Relaxed structures: I4/mmm In(001) on Pm-3m MgAu(100)

5 cells of In(001) on 5 of MgAu(100), with [1-20] along [012]; the film is strained by −1.6% and −1.6% in the plane and +3.8% along its normal. The learned potential PET-MAD placed the film on the substrate, for up to three pairs of terminations. DFT then relaxed up to 6 Å on each side of the interface, with the rest of the substrate held and the rest of the film rigid, and the same atoms of each slab alone.

The interface (Au20In25Mg20), relaxed in r2SCAN+rVV10:
65
Lattice="3.2533 6.5066 0 -6.5066 3.2533 0 0 0 38.4" pbc="T T F"
Mg -0.003 0.001 7.69
Mg -3.257 3.254 7.69
Mg -0.003 3.254 7.69
Mg -3.257 6.508 7.69
Mg -0.003 6.508 7.69
Au -1.628 1.627 9.164
Au -4.881 4.881 9.164
Au -1.628 4.881 9.164
Au 1.626 4.881 9.164
Au -1.628 8.134 9.164
Mg -0.001 0.002 10.859
Mg -3.254 3.255 10.859
Mg -0.001 3.255 10.859
Mg -3.254 6.508 10.859
Mg -0.001 6.508 10.859
Au -1.627 1.627 12.462
Au -4.88 4.88 12.462
Au -1.627 4.88 12.462
Au 1.627 4.88 12.462
Au -1.627 8.133 12.462
Mg 0.01 3.235 14.073
Mg -3.243 3.272 14.065
Mg -3.248 6.517 14.077
Mg -0.019 6.507 14.067
Mg 3.245 6.499 14.072
Au -1.656 1.637 15.66
Au -4.859 4.841 15.695
Au -1.607 4.861 15.702
Au 1.57 4.89 15.683
Au -1.582 8.176 15.69
Mg -3.234 6.533 17.173
Mg 3.212 6.52 17.24
Mg -0.061 3.197 17.294
Mg 0.019 6.579 17.322
Mg -3.184 3.184 17.392
Au 1.598 4.805 18.724
Au -4.82 4.906 18.682
Au -1.592 4.975 18.761
Au -1.782 8.183 18.835
Au -1.53 1.472 19.055
In -3.248 6.309 20.637
In -0.927 3.515 20.972
In -5.763 3.909 21.011
In -0.299 8.174 21.129
In 1.349 5.639 21.305
In 1.198 3.114 23.39
In -3.342 3.908 23.363
In -0.895 5.873 23.565
In -2.811 8.407 23.568
In -1.451 1.323 23.911
In -1.129 3.554 26.309
In -5.684 4.205 26.309
In 1.473 5.506 26.309
In -3.081 6.157 26.309
In -0.479 8.109 26.309
In -1.455 1.27 28.713
In 1.148 3.222 28.713
In -3.407 3.873 28.713
In -0.804 5.825 28.713
In -2.756 8.428 28.713
In -1.129 3.552 31.128
In -5.684 4.202 31.128
In 1.473 5.504 31.128
In -3.081 6.154 31.128
In -0.479 8.106 31.128

The strained slab of I4/mmm In(001) alone (In25), relaxed in r2SCAN+rVV10:
25
Lattice="3.2533 6.5066 0 -6.5066 3.2533 0 0 0 23.04" pbc="T T F"
In -1.145 3.568 6.417
In -5.7 4.218 6.417
In 1.457 5.52 6.417
In -3.098 6.171 6.417
In -0.495 8.123 6.417
In -1.471 1.29 8.922
In 1.132 3.242 8.922
In -3.422 3.893 8.922
In -0.82 5.845 8.922
In -2.772 8.447 8.922
In -1.144 3.569 11.519
In -5.698 4.22 11.519
In 1.459 5.521 11.519
In -3.096 6.172 11.519
In -0.493 8.124 11.519
In -1.469 1.285 13.923
In 1.134 3.237 13.923
In -3.421 3.888 13.923
In -0.819 5.84 13.923
In -2.77 8.443 13.923
In -1.144 3.567 16.338
In -5.698 4.218 16.338
In 1.459 5.519 16.338
In -3.096 6.17 16.338
In -0.493 8.121 16.338

The interface (Au20In25Mg20), relaxed in r2SCAN+rVV10:
65
Lattice="3.2533 6.5066 0 -6.5066 3.2533 0 0 0 38.4" pbc="T T F"
Au -1.629 1.624 7.537
Au -4.883 4.878 7.537
Au -1.629 4.878 7.537
Au 1.624 4.878 7.537
Au -1.63 8.131 7.537
Mg -3.256 3.252 9
Mg -0.003 3.252 9
Mg -3.256 6.505 9
Mg -0.003 6.505 9
Mg 3.251 6.505 9
Au -1.627 1.628 10.707
Au -4.88 4.881 10.707
Au -1.627 4.881 10.707
Au 1.627 4.881 10.707
Au -1.627 8.135 10.707
Mg 0 0 12.314
Mg -3.253 3.253 12.314
Mg 0 3.253 12.314
Mg -3.253 6.507 12.314
Mg 0 6.507 12.314
Au -1.618 1.634 13.91
Au -4.889 4.882 13.907
Au -1.625 4.878 13.912
Au 1.627 4.876 13.908
Au -1.629 8.136 13.915
Mg -3.268 3.268 15.508
Mg 0.007 3.266 15.491
Mg -3.247 6.483 15.508
Mg 0.02 6.523 15.508
Mg 3.234 6.498 15.509
Au -1.587 1.693 17.14
Au -4.939 4.91 17.139
Au -1.661 8.123 17.134
Au 1.615 4.833 17.16
Au -1.562 4.86 17.15
Mg -3.291 3.272 18.602
Mg 0.03 6.561 18.612
Mg -3.22 6.451 18.653
Mg 3.216 6.49 18.655
Mg 0.012 3.278 18.841
In -1.616 8.339 20.967
In -0.367 1.272 21.324
In -2.28 3.942 21.282
In 0.334 5.779 21.4
In -4.313 6.487 21.379
In -2.675 1.648 23.75
In -4.59 4.204 23.756
In -1.994 6.202 23.814
In 2.582 5.55 23.853
In -0.045 3.571 23.976
In -0.331 1.352 26.581
In -2.283 3.954 26.581
In 0.32 5.906 26.581
In -4.235 6.557 26.581
In -1.632 8.509 26.581
In -2.608 1.671 28.985
In -0.006 3.623 28.985
In -4.56 4.273 28.985
In 2.597 5.575 28.985
In -1.957 6.225 28.985
In -0.331 1.349 31.4
In -2.283 3.952 31.4
In 0.32 5.904 31.4
In -4.235 6.555 31.4
In -1.632 8.507 31.4
